Relaxed structures: PdTc on amorphous SiO2

The learned potential PET-MAD made the oxide and the electrode by melting and quenching. DFT then relaxed the atoms toward forces of 0.1 eV/Å.

A periodic stack of oxide and electrode (O68Pd42Si34Tc42), relaxed in r2SCAN:
186
Lattice="10.5 0 0 0 10.5 0 0 0 26.6352" pbc="T T T"
O 0.037 3.403 0.014
Si 0.697 7.558 0.094
O 0.286 5.99 0.242
O 4.843 8.271 0.206
O 6.745 3.615 0.362
Si 3.38 8.963 0.457
O 7.281 9.325 0.46
Si 1.248 2.837 0.91
O 4.922 1.807 1.072
Si 6.173 8.37 1.133
O 0.204 8.534 1.275
Si 6.288 2.561 1.539
O 6.913 6.941 1.472
O 0.706 1.543 1.694
O 7.45 1.453 1.815
O 1.718 3.948 1.983
O 3.106 9.133 2.03
O 5.652 8.887 2.57
O 8.928 9.75 2.655
Si 10.407 9.051 2.794
O 5.927 3.337 2.927
Si 7.108 6.608 3.037
Si 8.167 0.647 3.056
Si 4.187 9.257 3.22
Si 0.423 1.337 3.285
O 0.791 10.256 3.486
O 9.363 1.591 3.621
Si 1.948 3.846 3.583
O 8.075 5.365 3.587
O 0.271 7.71 3.644
O 4.419 0.246 3.762
O 5.663 6.408 3.767
O 3.509 3.654 3.879
O 7.958 7.673 3.994
O 1.236 2.472 4.109
O 7.077 0.412 4.192
O 1.364 5.226 4.186
Si 5.028 3.344 4.289
O 3.633 8.302 4.361
Si 0.763 6.622 4.744
Si 5.611 0.505 4.873
Si 8.41 6.359 4.902
O 5.302 2.058 5.21
O 5.394 4.47 5.401
Si 5.673 6.052 5.364
O 9.868 6.265 5.545
O 1.834 7.253 5.755
Si 3.325 7.995 5.945
O 7.192 6.22 5.985
O 5.527 9.964 6.062
O 4.529 6.838 6.175
Pd 3.672 9.918 7.185
Pd 5.02 3.848 7.637
Pd 6.278 8.735 7.844
Pd 7.538 2.763 8.104
Pd 2.075 7.837 8.105
Pd 8.529 7.275 8.313
Pd 9.927 1.373 8.495
Pd 3.253 1.931 8.528
Pd 4.517 6.485 8.547
Pd 5.758 0.703 8.798
Pd 0.457 5.81 8.839
Pd 6.947 5.193 9.126
Pd 1.706 10.379 9.06
Pd 2.789 4.469 9.246
Pd 8.249 9.792 9.336
Pd 4.186 8.965 9.59
Tc 9.494 3.643 9.668
Pd 0.016 8.333 9.831
Pd 5.438 3.093 10.047
Tc 1.177 2.521 10.094
Tc 6.702 7.826 10.188
Pd 7.768 1.638 10.489
Tc 2.472 6.964 10.465
Pd 8.964 6.136 10.676
Tc 3.957 0.841 10.801
Pd 4.913 5.553 10.92
Pd 10.215 0.254 10.972
Tc 0.793 4.721 11.17
Tc 6.089 10.007 11.208
Tc 7.609 4.042 11.419
Tc 2.142 9.173 11.38
Pd 3.29 3.34 11.695
Tc 8.515 8.63 11.835
Tc 9.697 2.765 12.019
Pd 4.516 7.915 11.996
Pd 0.439 7.231 12.276
Tc 5.594 1.842 12.394
Pd 1.796 1.219 12.458
Pd 7.015 6.467 12.522
Tc 8.02 0.442 12.798
Pd 2.827 5.821 12.838
Tc 9.462 5.082 13.035
Tc 4.156 10.284 13.183
Pd 5.359 4.363 13.307
Tc 0.091 9.735 13.39
Pd 1.275 3.635 13.579
Tc 2.348 8.411 13.746
Tc 6.61 8.971 13.652
Pd 7.758 2.961 13.86
Tc 3.786 2.269 14.189
Tc 9.025 7.638 14.211
Tc 10.095 1.472 14.432
Pd 4.909 6.857 14.41
Tc 6.197 0.777 14.733
Tc 0.798 6.101 14.7
Tc 2.105 0.101 15.034
Pd 7.425 5.454 14.969
Tc 3.35 4.641 15.291
Tc 8.383 9.959 15.312
Tc 9.764 3.938 15.461
Tc 0.491 8.415 15.734
Tc 4.796 9.259 15.659
Tc 5.725 3.316 15.803
Tc 6.943 7.896 15.941
Tc 1.671 2.535 15.996
Pd 2.871 7.217 16.197
Tc 8.331 1.976 16.321
Tc 4.107 1.329 16.488
Tc 9.668 6.268 16.606
Tc 5.293 5.65 16.687
Pd 0.007 0.452 16.921
Tc 1.384 5.039 16.937
Tc 6.603 10.264 17.033
Tc 2.599 9.755 17.071
Pd 7.782 4.383 17.362
Tc 3.907 3.624 17.474
Tc 10.266 3.03 17.635
Pd 8.922 8.66 17.61
Tc 0.863 7.337 17.935
Pd 5.083 8.05 17.942
Pd 6.21 2.212 18.114
Pd 2.134 1.661 18.346
Pd 3.284 6.042 18.547
Pd 5.675 4.785 19.066
O 1.712 9.736 20.469
O 6.266 0.446 20.644
O 1.716 2.135 20.67
O 2.972 4.62 20.691
O 3.38 7.387 20.804
O 8.348 9.14 20.879
O 4.222 2.337 21.131
Si 2.93 8.915 21.219
O 4.013 10.132 21.221
Si 1.329 0.655 21.258
O 10.226 0.618 21.358
Si 2.827 3.138 21.373
Si 4.947 0.946 21.478
Si 3.326 5.94 21.62
Si 7.01 9.821 21.566
Si 9.278 9.977 21.973
O 5.939 8.827 22.285
O 4.671 5.524 22.483
O 7.952 0.125 22.676
O 2.1 0.676 22.709
O 2.08 5.984 22.669
O 2.402 8.643 22.728
O 2.371 3.42 22.912
O 5.554 1.196 22.965
O 10.085 9.079 23.03
Si 2.519 9.933 23.699
Si 2.077 4.786 23.779
Si 5.34 8.752 23.821
Si 4.742 5.766 24.133
O 4.109 9.83 24.115
O 4.643 7.366 24.176
Si 5.937 1.774 24.424
O 6.903 3.073 24.369
O 0.67 4.777 24.548
Si 10.336 9.295 24.619
O 3.386 5.071 24.727
O 6.708 8.866 24.661
O 1.316 9.979 24.792
O 6.047 5.343 24.992
O 4.511 2.055 25.136
O 10.418 7.873 25.34
O 9.089 10.093 25.28
O 6.731 0.789 25.423
Si 7.117 4.215 25.521
O 8.641 4.816 25.544
Si 7.509 9.904 25.605
Si 10.241 4.794 25.895
Si 3.847 1.552 26.528
O 2.279 7.922 26.502
O 3.409 10.487 26.521
O 2.511 2.442 26.632

A periodic stack of oxide and electrode (O68Pd42Si34Tc42), relaxed in r2SCAN:
186
Lattice="10.5 0 0 0 10.5 0 0 0 27.2081" pbc="T T T"
O 0.946 6.657 0.068
O 3.154 0.734 0.203
O 2.179 4.357 0.717
O 4.808 9.297 0.978
Si 6.203 8.507 1.125
O 9.574 8.322 1.181
Si 0.05 7.046 1.372
Si 3.768 10.438 1.441
O 7.347 9.585 1.482
O 9.702 5.681 1.628
O 1.191 2.102 2.011
O 9.557 0.358 2.061
Si 1.94 3.566 2.132
Si 8.818 9.418 2.123
O 2.516 9.637 2.088
O 6.046 7.368 2.304
O 4.503 1.058 2.36
O 9.398 3.077 2.51
O 0.974 7.51 2.638
Si 10.253 1.681 2.69
Si 9.883 4.604 2.83
O 3.328 3.317 2.912
O 3.497 7.319 3.026
O 0.99 4.481 3.084
Si 2.258 8.377 3.07
Si 4.987 7.714 3.48
Si 4.069 2.035 3.565
O 8.609 8.833 3.635
O 5.105 9.35 3.771
O 9.143 5.332 4.039
O 10.497 1.227 4.248
O 5.316 2.667 4.405
O 2.145 9.063 4.539
O 3.139 1.164 4.559
O 8.036 2.691 4.712
O 6.764 4.941 5.114
O 5.267 7.4 5.078
Si 6.564 3.3 5.152
Si 8.372 8.74 5.242
Si 8.299 5.53 5.385
Si 5.378 9.045 5.382
Si 2.733 10.331 5.39
Si 10.402 0.586 5.736
O 8.385 7.146 5.717
O 6.931 9.377 5.728
O 9.553 9.689 5.856
O 4.13 9.803 6.129
O 1.425 0.301 6.268
Si 8.541 2.883 6.295
O 8.985 4.461 6.455
O 9.621 1.735 6.641
O 6.91 2.827 6.737
Pd 3.017 4.861 8.097
Pd 5.722 5.593 8.099
Pd 5.057 2.88 8.231
Pd 2.337 2.317 8.389
Pd 8.179 7.141 8.41
Pd 2.58 7.5 8.566
Pd 0.016 8.859 8.595
Pd 5.197 8.161 8.767
Pd 5.249 0.273 8.863
Pd 9.229 0.859 9.062
Pd 0.428 6.047 9.349
Pd 10.394 3.376 9.35
Pd 2.784 10.057 9.414
Pd 7.4 9.391 10.018
Pd 6.964 1.833 10.173
Pd 8.306 4.819 10.238
Tc 3.998 6.04 10.207
Tc 5.799 4.227 10.281
Pd 0.987 1.268 10.427
Tc 2.168 4.243 10.44
Tc 6.646 6.839 10.44
Pd 3.832 2.038 10.538
Tc 9.398 7.657 10.67
Tc 1.32 8.328 10.733
Tc 3.985 8.349 11.14
Tc 9.763 10.019 11.122
Pd 5.255 0.123 11.631
Pd 9.051 2.479 11.797
Pd 10.464 4.711 11.806
Tc 2.01 6.353 11.944
Tc 4.008 4.103 12.144
Tc 7.827 0.219 12.271
Tc 6.505 5.171 12.324
Tc 6.283 8.271 12.334
Pd 2.371 10.384 12.253
Tc 1.821 2.577 12.483
Tc 6.279 2.6 12.68
Pd 8.513 6.708 12.837
Tc 4.351 6.533 12.97
Tc 0.374 8.356 13.043
Tc 10.389 0.551 13.403
Tc 4.003 1.832 13.482
Pd 4.039 9.01 13.843
Tc 10.438 3.134 14.008
Tc 8.042 4.25 13.979
Tc 0.258 5.867 14.125
Pd 6.155 10.422 14.246
Tc 2.535 4.466 14.294
Pd 8.556 9.064 14.371
Pd 8.278 1.643 14.548
Tc 5.299 4.538 14.526
Tc 2.328 7.137 14.508
Tc 6.323 7.149 14.658
Tc 1.664 9.855 14.746
Tc 1.719 2.031 15.325
Pd 5.918 2.279 15.523
Tc 8.703 6.524 15.475
Tc 3.936 0.512 15.762
Tc 0.252 8.107 15.921
Tc 10.065 0.233 16.018
Tc 4.151 6.059 16.068
Tc 3.604 3.4 16.242
Pd 9.712 4.245 16.209
Tc 6.981 4.754 16.308
Tc 5.45 8.758 16.339
Pd 1.51 5.637 16.548
Tc 7.253 0.189 16.609
Tc 2.906 8.502 16.805
Tc 8.531 8.653 17.044
Tc 1.849 0.288 17.172
Tc 6.818 6.92 17.348
Pd 8.045 2.551 17.363
Tc 5.102 0.755 17.742
Pd 0.262 2.327 17.697
Pd 9.705 6.452 17.963
Pd 5.601 3.288 18.144
Pd 3.485 4.911 18.375
Pd 0.311 9.062 18.374
Pd 2.999 2.247 18.483
Pd 8.878 0.386 18.638
Pd 4.554 7.395 18.584
Pd 1.932 7.087 18.755
Pd 6.523 9.309 18.806
Pd 3.457 9.845 19.065
O 10.266 3.637 19.931
O 5.535 6.211 20.938
O 1.955 2.592 21.032
O 8.039 4.807 20.954
O 4.496 1.38 21.075
Si 0.346 2.591 21.105
Si 9.641 4.637 21.118
O 10.313 1.057 21.167
O 10.112 8.8 21.198
O 4.126 4.053 21.534
O 10.245 6.121 21.465
Si 3.464 2.599 21.578
Si 7.033 5.915 21.596
O 7.912 7.262 21.76
Si 9.521 7.486 21.974
Si 10.247 10.2 22.054
Si 4.812 5.354 22.184
O 10.197 3.578 22.262
Si 4.461 0.735 22.593
O 3.719 9.797 22.681
O 6.296 5.197 22.907
O 1.082 10.073 22.971
O 8.874 10.193 22.955
O 3.445 1.952 23.101
O 3.725 5.997 23.168
O 5.845 0.769 23.421
O 9.682 7.841 23.584
Si 2.439 9.55 23.679
O 2.358 7.991 24.1
Si 8.757 9.077 24.162
O 7.322 8.377 24.44
O 10.021 2.021 24.48
Si 3.4 6.819 24.53
Si 5.956 0.9 25.049
O 4.799 7.502 25.001
O 2.756 10.397 25.005
O 7.439 1.462 25.431
O 9.206 10.012 25.438
Si 9.046 1.154 25.522
Si 6.075 8.365 25.481
O 4.667 1.751 25.566
O 2.741 5.814 25.637
O 1.961 2.27 25.721
Si 0.4 2.686 25.736
O 5.716 9.929 25.67
Si 3.15 1.192 25.884
O 0.486 4.306 25.948
Si 1.597 5.276 26.687
O 9.871 1.864 26.787
O 6.526 7.783 26.925

A periodic stack of oxide and electrode (O68Pd42Si34Tc42), relaxed in r2SCAN:
186
Lattice="10.5 0 0 0 10.5 0 0 0 27.6342" pbc="T T T"
Si 1.027 6.431 0.184
O 9.252 3.174 0.304
Si 10.195 0.147 0.379
O 9.991 6.59 0.716
Si 8.927 7.822 0.668
O 9.722 9.201 0.86
O 1.937 5.628 1.284
O 4.34 9.434 1.295
Si 2.049 3.993 1.429
O 10.188 1.144 1.646
Si 9.797 2.715 1.775
O 7.788 7.811 1.801
O 0.643 3.536 2.101
O 3.306 3.379 2.224
O 5.042 1.36 2.364
Si 4.827 10.246 2.611
O 8.649 2.954 2.898
O 6.271 9.623 3.102
Si 4.374 2.617 3.18
Si 7.413 8.464 3.232
O 3.534 10.081 3.598
O 5.369 3.792 3.724
O 8.838 8.861 3.977
O 6.789 7.253 4.089
O 1.359 1.385 4.19
O 8.499 5.161 4.338
Si 8.563 3.534 4.42
O 3.824 1.897 4.546
Si 2.768 0.638 4.589
O 1.944 3.944 4.595
O 0.48 7.247 4.931
O 3.034 6.337 4.951
O 9.92 3.026 5.122
Si 7.596 6.285 5.096
Si 1.026 2.691 5.155
Si 9.695 8.229 5.232
O 7.199 3.114 5.304
Si 5.79 4.068 5.289
Si 2.869 4.811 5.601
O 6.404 5.48 5.834
Si 1.778 6.897 5.866
O 2.458 10.334 5.938
O 4.3 4.13 6.032
O 8.591 7.242 5.973
O 10.35 9.433 6.108
O 1.497 2.463 6.647
O 1.801 5.457 6.737
O 1.974 8.087 6.928
Si 1.34 9.641 6.935
Pd 7.589 2.684 7.868
Pd 10.261 2.301 7.998
Pd 9.002 9.78 8.256
Pd 5.059 2.791 8.603
Pd 2.413 2.652 8.802
Pd 0.691 4.854 8.839
Pd 3.941 7.921 8.801
Tc 6.427 8.653 8.848
Pd 1.111 0.137 8.969
Pd 3.881 0.295 9.026
Pd 6.456 5.301 9.015
Pd 8.704 7.054 9.112
Tc 6.507 0.42 9.209
Pd 3.669 5.164 9.32
Tc 8.751 1.342 9.887
Tc 0.024 8.754 10.25
Tc 7.057 3.153 10.325
Tc 8.998 4.617 10.268
Tc 0.293 2.753 10.411
Pd 1.574 6.597 10.685
Tc 8.149 9.147 10.658
Pd 2.587 9.211 10.817
Pd 4.85 1.793 11.1
Tc 4.431 6.87 11.091
Tc 6.721 6.962 11.05
Pd 5.277 9.449 11.056
Tc 2.234 1.359 11.219
Tc 2.459 3.866 11.211
Tc 10.323 0.221 11.656
Tc 5.069 4.477 11.653
Pd 9.43 6.865 11.762
Pd 7.267 0.712 11.994
Tc 8.865 2.835 12.152
Tc 0.341 4.698 12.237
Tc 7.517 4.921 12.415
Pd 0.966 8.45 12.763
Pd 2.853 5.769 13.088
Pd 3.768 8.374 13.146
Tc 0.748 2.181 13.249
Tc 6.573 8.738 13.18
Pd 3.458 2.614 13.317
Tc 8.881 9.235 13.28
Tc 2.392 0.047 13.412
Pd 5.04 0.372 13.386
Pd 6.234 2.85 13.585
Pd 5.563 6.301 13.579
Tc 8.231 6.757 14.099
Pd 8.557 1.386 14.246
Pd 0.386 6.435 14.292
Tc 9.432 4.079 14.449
Tc 0.246 0.008 14.58
Tc 1.636 3.995 14.759
Tc 4.281 4.487 15.035
Tc 7.074 4.767 15.236
Tc 6.826 10.158 15.259
Pd 1.854 8.532 15.355
Tc 2.237 1.571 15.626
Pd 4.444 7.655 15.612
Tc 4.025 10.248 15.649
Tc 9.428 8.756 15.821
Tc 4.821 2.148 15.874
Tc 6.984 7.886 15.917
Tc 10.281 2.155 16.067
Tc 2.394 6.076 16.138
Pd 7.321 2.317 16.424
Pd 9.228 6.192 16.415
Tc 8.745 0.173 16.91
Tc 0.49 4.409 16.921
Tc 2.993 3.649 17.127
Tc 5.141 5.368 17.169
Pd 0.934 10.307 17.235
Tc 7.379 4.793 17.528
Pd 0.629 7.572 17.659
Pd 6.201 10.467 17.721
Pd 3.118 8.819 17.778
Pd 3.547 0.959 17.955
Tc 1.234 2.295 18.068
Pd 5.567 7.785 18.142
Pd 5.46 2.929 18.221
Tc 3.224 6.248 18.238
Pd 8.242 8.23 18.187
Pd 9.139 2.881 18.334
Pd 9.47 5.711 18.953
Pd 1.486 4.673 19.297
O 6.007 2.531 20.507
O 8.469 0.856 20.989
O 8.42 3.526 20.962
Si 7.529 2.18 21.166
O 8.985 8.624 21.295
O 9.565 5.937 21.54
O 4.206 1.13 21.839
Si 5.282 2.336 22.008
Si 8.713 10.082 22.009
Si 8.879 4.552 22.121
Si 9.574 7.428 22.249
O 6.793 2.077 22.631
O 0.553 7.907 22.733
O 7.305 9.934 22.766
O 2.209 10.006 22.81
O 4.59 3.395 23.039
O 7.611 5.015 23.046
O 10.024 10.285 22.993
Si 3.537 0.363 23.127
O 9.882 3.718 23.091
Si 0.837 9.37 23.417
O 8.634 7.314 23.577
O 4.759 9.943 23.666
Si 6.343 10.034 24.042
O 3.13 1.545 24.176
Si 8.012 5.991 24.3
Si 3.906 2.956 24.471
Si 9.736 3.757 24.714
O 6.633 0.865 24.892
O 2.976 4.142 25.031
O 6.692 8.799 24.963
O 1.031 9.198 25.022
O 9.232 5.26 25.086
O 8.637 2.754 25.311
O 6.785 6.297 25.301
O 0.61 3.298 25.388
O 4.923 2.649 25.683
Si 1.78 4.121 26.124
Si 6.751 7.715 26.116
Si 5.917 1.492 26.192
O 1.203 5.59 26.439
O 3.324 9.316 26.373
Si 1.728 9.216 26.498
Si 8.53 2.227 26.834
O 9.169 0.741 26.908
O 8.163 7.802 26.883
O 5.309 0.252 26.994
O 5.495 8.008 27.084
O 6.966 2.187 27.188
Si 4.611 9.356 27.348
O 1.152 10.487 27.323
O 1.499 7.906 27.405
O 2.177 3.422 27.529

A periodic stack of oxide and electrode (O68Pd42Si34Tc42), relaxed in r2SCAN:
186
Lattice="10.5 0 0 0 10.5 0 0 0 26.6675" pbc="T T T"
Si 7.147 3.31 0.236
O 5.857 4.276 0.274
O 10.272 2.027 0.716
Si 4.349 4.705 0.663
O 8.479 4.018 0.812
O 2.345 1.496 1.033
O 8.135 8.46 0.972
O 6.952 1.981 1.142
O 0.512 4.485 1.313
O 4.305 6.138 1.419
Si 3.206 7.327 1.449
Si 9.819 3.395 1.466
O 3.759 3.605 1.673
O 1.776 6.734 1.88
O 4.702 1.143 2.026
Si 3.394 2.094 2.09
O 9.655 6.587 2.091
Si 0.553 5.794 2.277
Si 8.939 8.014 2.296
Si 6.202 1.513 2.497
O 3.634 8.467 2.484
O 10.08 9.057 2.729
O 9.604 3.187 3.067
O 7.053 0.343 3.251
O 7.833 7.994 3.471
O 0.562 0.72 3.645
O 2.759 2.154 3.566
O 6.039 2.725 3.592
O 7.147 5.443 3.732
O 0.638 5.211 3.798
Si 4.159 8.558 4.001
Si 10.41 9.818 4.121
Si 6.864 6.986 4.231
O 5.368 7.497 4.176
Si 10.311 3.917 4.349
O 4.555 10.107 4.267
Si 1.6 1.587 4.538
Si 7.609 0.216 4.801
O 9.024 10.043 4.923
O 0.778 2.878 5.126
O 3.077 8.229 5.128
Si 6.287 2.556 5.189
O 0.837 9.05 5.158
O 9.134 4.448 5.34
Si 7.644 5.03 5.255
O 7.683 1.744 5.356
O 2.201 0.608 5.661
Si 4.981 0.052 5.784
O 7.39 6.584 5.779
O 6.537 9.963 5.8
O 5.099 1.685 5.866
O 6.537 4.001 5.874
Si 2.293 9.437 6.024
O 3.95 9.864 6.799
Pd 3.083 6.724 7.675
Pd 1.062 8.63 7.766
Pd 7.456 3.707 8.143
Pd 0.447 5.944 8.053
Pd 6.909 6.369 8.15
Pd 6.626 9.162 8.299
Pd 10.303 3.249 8.518
Pd 0.714 0.542 8.722
Pd 9.147 8.09 8.702
Pd 4.718 4.436 8.798
Pd 3.495 10.466 8.969
Pd 5.782 1.819 9.086
Pd 8.364 0.648 9.218
Pd 2.446 2.687 9.464
Tc 2.344 5.299 9.716
Tc 8.966 5.602 9.684
Pd 4.89 7.187 9.69
Tc 2.374 8.152 9.787
Pd 8.446 3.193 10.435
Tc 6.605 5.028 10.483
Tc 6.013 10.023 10.496
Pd 7.424 7.627 10.658
Tc 10.152 9.378 10.714
Tc 0.494 4.333 10.773
Tc 0.354 6.919 10.768
Pd 10.32 1.623 10.956
Tc 1.821 10.408 11.036
Pd 4.139 1.33 11.125
Pd 4.053 4.11 11.437
Tc 4.031 9.07 11.418
Tc 6.333 2.5 11.583
Tc 3.051 6.586 11.665
Tc 8.045 10.317 11.728
Pd 2.001 2.514 12.243
Tc 5.558 6.466 12.208
Pd 8.685 5.348 12.353
Tc 1.286 8.415 12.647
Pd 9.046 7.979 12.726
Tc 6.46 8.606 13.036
Tc 8.131 1.92 13.084
Pd 1.198 5.489 13.068
Pd 0.207 0.427 13.274
Pd 5.642 0.499 13.263
Pd 10.237 3.297 13.286
Tc 6.374 4.249 13.263
Pd 2.993 0.109 13.442
Pd 4.214 2.721 13.829
Pd 3.807 8.092 13.828
Tc 3.883 5.376 13.902
Tc 8.385 10.078 14.325
Tc 7.01 6.563 14.574
Tc 9.827 6.39 14.692
Tc 0.082 8.795 14.854
Pd 1.721 1.903 15.064
Tc 8.279 4.257 15.085
Tc 6.798 1.903 15.226
Tc 5.838 9.159 15.401
Tc 0.575 4.375 15.518
Tc 2.169 6.545 15.456
Pd 9.534 1.826 15.561
Tc 4.334 0.952 15.698
Tc 5.45 4.332 15.699
Tc 4.799 6.883 15.913
Tc 2.589 9.334 15.858
Tc 3.074 4.061 16.039
Tc 8.286 7.978 16.164
Tc 8.059 10.414 16.738
Tc 0.444 10.435 16.853
Tc 9.626 5.778 17.046
Tc 7.502 3.151 17.078
Tc 0.563 7.894 17.115
Pd 7.054 5.809 17.276
Tc 5.893 0.328 17.423
Tc 2.717 0.682 17.462
Pd 1.101 2.762 17.588
Pd 4.679 2.626 17.7
Tc 3.103 7.829 17.652
Pd 1.651 5.507 17.816
Pd 6.145 8.281 17.939
Pd 4.408 5.502 18.037
Pd 9.228 1.546 18.349
Pd 9.2 9.124 18.582
Pd 1.407 9.47 19.093
Pd 4.162 9.841 19.067
O 4.505 3.636 19.805
O 2.194 1.73 20.637
O 7.041 2.571 20.661
O 9.884 2.694 20.708
Si 3.282 2.999 20.789
Si 5.685 3.433 21.007
O 1.982 4.017 21.016
Si 0.956 2.712 21.227
O 10.137 8.607 21.314
O 8.675 0.464 21.404
Si 8.464 2.083 21.355
O 6.119 4.896 21.525
O 8.276 6.429 21.542
O 4.483 2.738 21.926
Si 9.32 7.461 22.214
Si 9.441 9.83 22.252
Si 7.044 5.839 22.453
O 0.792 2.384 22.802
O 8.265 2.539 22.883
O 8.505 8.693 22.984
O 6.276 7.117 23.067
O 10.226 6.607 23.247
O 10.403 10.459 23.392
O 7.615 4.962 23.682
O 1.927 4.433 23.776
Si 0.844 3.291 24.13
Si 8.294 3.563 24.127
O 2.932 6.747 24.283
O 4.544 8.823 24.316
Si 5.922 7.902 24.434
O 9.849 3.811 24.479
Si 0.005 6.985 24.816
O 0.77 8.412 24.787
Si 0.147 9.888 24.909
Si 2.334 5.42 24.971
Si 3.808 7.691 25.248
O 7.011 8.745 25.223
O 7.466 2.931 25.353
O 1.453 2.663 25.468
O 5.227 6.865 25.499
O 0.91 5.914 25.603
O 9.099 7.175 25.583
O 9.247 9.84 25.7
O 1.131 0.224 25.832
O 3.348 4.796 26.047
Si 8.358 8.546 26.056
Si 1.159 1.607 26.649
O 3.089 8.021 26.645

A periodic stack of oxide and electrode (O68Pd42Si34Tc42), relaxed in r2SCAN:
186
Lattice="10.5 0 0 0 10.5 0 0 0 27.4099" pbc="T T T"
Si 10.105 6.587 0.029
O 0.157 2.272 0.21
Si 9.758 3.643 0.321
O 6.104 10.443 0.318
O 3.501 8.696 0.52
O 10.366 5.101 0.63
O 10.187 10.194 0.697
Si 4.516 5.72 1.217
O 9.603 7.631 1.162
O 5.755 6.831 1.354
O 8.629 3.467 1.477
O 3.043 6.352 1.482
Si 2.824 7.952 1.78
Si 10.296 8.972 1.771
Si 6.331 0.208 1.883
O 1.329 8.512 2.032
O 7.879 0.632 2.103
O 5.381 1.514 2.242
O 5.096 4.915 2.554
O 7.75 5.589 2.849
Si 6.232 6.129 2.78
O 6.031 9.421 2.841
Si 8.447 4.125 2.949
O 3.638 8.277 3.117
O 9.557 9.47 3.142
Si 8.81 0.406 3.416
O 10.016 1.494 3.596
Si 4.631 1.716 3.637
O 9.895 4.122 3.719
O 3.162 2.38 3.832
O 7.471 3.2 3.828
Si 5.047 8.542 3.85
O 5.906 7.143 3.991
O 4.358 0.197 4.123
Si 10.153 2.774 4.616
O 7.779 0.662 4.677
O 5.553 2.279 4.876
Si 7.467 2.235 5.171
Si 2.527 2.127 5.34
O 1.078 2.79 5.368
O 4.568 8.781 5.459
O 9.005 2.647 5.739
Si 4.019 10.296 5.666
O 2.525 0.513 5.771
O 3.571 2.845 6.38
Si 5.105 2.242 6.666
O 6.776 2.462 6.694
O 4.912 0.586 6.78
Pd 4.625 3.946 8.626
Pd 10.299 4.604 8.559
Pd 7.288 2.791 8.727
Pd 6.572 5.732 8.821
Pd 1.109 7.077 8.845
Pd 9.861 1.78 8.979
Pd 3.874 6.791 8.984
Pd 0.98 9.844 9.001
Pd 4.881 1.375 9.342
Pd 8.664 9.73 9.336
Tc 9.003 6.842 9.404
Pd 6.057 8.211 9.654
Pd 2.182 4.735 9.769
Pd 3.609 9.512 9.901
Pd 2.187 1.38 10.246
Tc 8.407 4.518 10.188
Tc 10.436 8.37 10.745
Tc 8.066 1.585 10.91
Tc 3.727 3.196 11.004
Tc 6.536 10.42 10.968
Pd 0.205 3.163 11.111
Tc 6.127 3.297 11.071
Pd 4.646 5.693 11.23
Pd 10.444 0.448 11.339
Pd 0.106 5.806 11.291
Tc 7.095 6.215 11.332
Pd 2.405 7.387 11.287
Tc 8.056 8.396 11.458
Pd 4.374 0.858 12.018
Pd 4.721 8.689 12.157
Tc 8.45 4.079 12.507
Pd 2.36 4.822 12.539
Pd 2.192 9.786 12.569
Tc 1.764 2.24 13.035
Tc 10.195 8.961 13.084
Tc 7.772 10.253 13.117
Tc 6.726 2.259 13.237
Pd 9.416 1.829 13.379
Tc 4.312 3.144 13.406
Pd 8.915 6.582 13.354
Pd 6.257 5.046 13.589
Tc 1.125 6.982 13.611
Pd 3.933 6.608 13.743
Tc 0.138 4.427 13.78
Pd 6.466 7.805 13.848
Tc 5.517 10.325 14.278
Pd 0.629 0.273 14.591
Tc 3.251 0.9 14.581
Tc 3.056 8.829 15.001
Tc 2.417 3.712 15.059
Tc 8.609 8.625 15.124
Pd 8.021 3.75 15.316
Pd 7.878 0.888 15.49
Pd 5.53 2.177 15.691
Tc 0.076 2.533 15.67
Tc 4.697 4.684 15.672
Tc 10.099 5.79 15.732
Tc 2.261 6.223 15.789
Tc 0.563 8.286 15.763
Tc 7.531 6.37 15.854
Pd 4.832 7.264 16.257
Tc 4.607 10.311 16.644
Tc 2.895 2.159 16.848
Tc 6.751 9.175 16.793
Tc 1.747 10.401 16.861
Tc 9.655 10.274 17.027
Pd 1.069 4.269 17.446
Tc 8.88 2.372 17.465
Tc 2.654 8.218 17.534
Tc 9.057 7.819 17.576
Tc 6.204 4.077 17.69
Pd 8.801 4.91 17.819
Tc 6.953 0.888 18.038
Pd 3.628 5.315 17.995
Tc 0.719 6.769 17.977
Tc 6.756 6.775 18.054
Tc 0.732 1.741 18.167
Tc 4.987 2.252 18.335
Pd 4.897 8.686 18.751
Pd 3.132 0.318 19.033
Pd 0.59 9.389 19.009
Pd 7.537 9.108 19.342
Pd 2.747 3.095 19.381
O 6.242 5.325 19.501
Pd 9.052 0.746 19.64
Si 9.666 4.784 19.921
O 0.065 6.274 20.124
O 0.171 3.562 20.448
O 8.396 4.715 20.978
Si 6.841 5.246 21.029
O 0.946 8.695 21.382
O 1.001 1.139 21.451
Si 0.415 7.11 21.534
O 6.947 6.735 21.645
Si 0.112 2.532 21.738
O 7.835 9.108 21.652
Si 8.427 0.259 21.899
O 9.113 1.937 21.889
O 5.831 4.396 21.982
O 1.51 6.111 22.186
Si 0.736 10.176 22.192
O 9.528 7.137 22.328
Si 7.997 7.685 22.431
O 7.032 0.694 22.617
O 9.726 10.171 22.761
O 0.77 3.519 22.898
O 3.285 4.258 22.884
Si 1.77 4.805 23.149
Si 4.857 3.937 23.211
O 5.152 2.351 23.46
O 1.71 10.27 23.466
Si 6.495 1.525 23.867
O 7.67 7.587 24.008
O 7.667 2.552 24.354
O 5.164 4.71 24.59
O 1.521 5.485 24.623
O 0.871 8.215 24.702
Si 1.284 9.796 24.954
O 6.268 0.551 25.143
Si 1.636 6.923 25.378
O 0.189 0.279 25.647
O 3.193 7.311 25.571
Si 7.733 7.332 25.606
O 5.091 8.929 25.839
Si 7.92 2.75 25.934
O 2.606 9.874 25.86
O 6.642 6.216 26.043
Si 5.772 4.853 26.076
O 9.108 3.795 26.244
O 9.127 6.715 26.157
O 7.582 8.834 26.233
Si 6.328 9.867 26.246
Si 3.605 8.693 26.327
O 6.573 3.486 26.494
O 8.468 1.341 26.619
O 1.079 6.941 26.891
Si 10.01 0.874 27.014
O 4.593 4.99 27.194
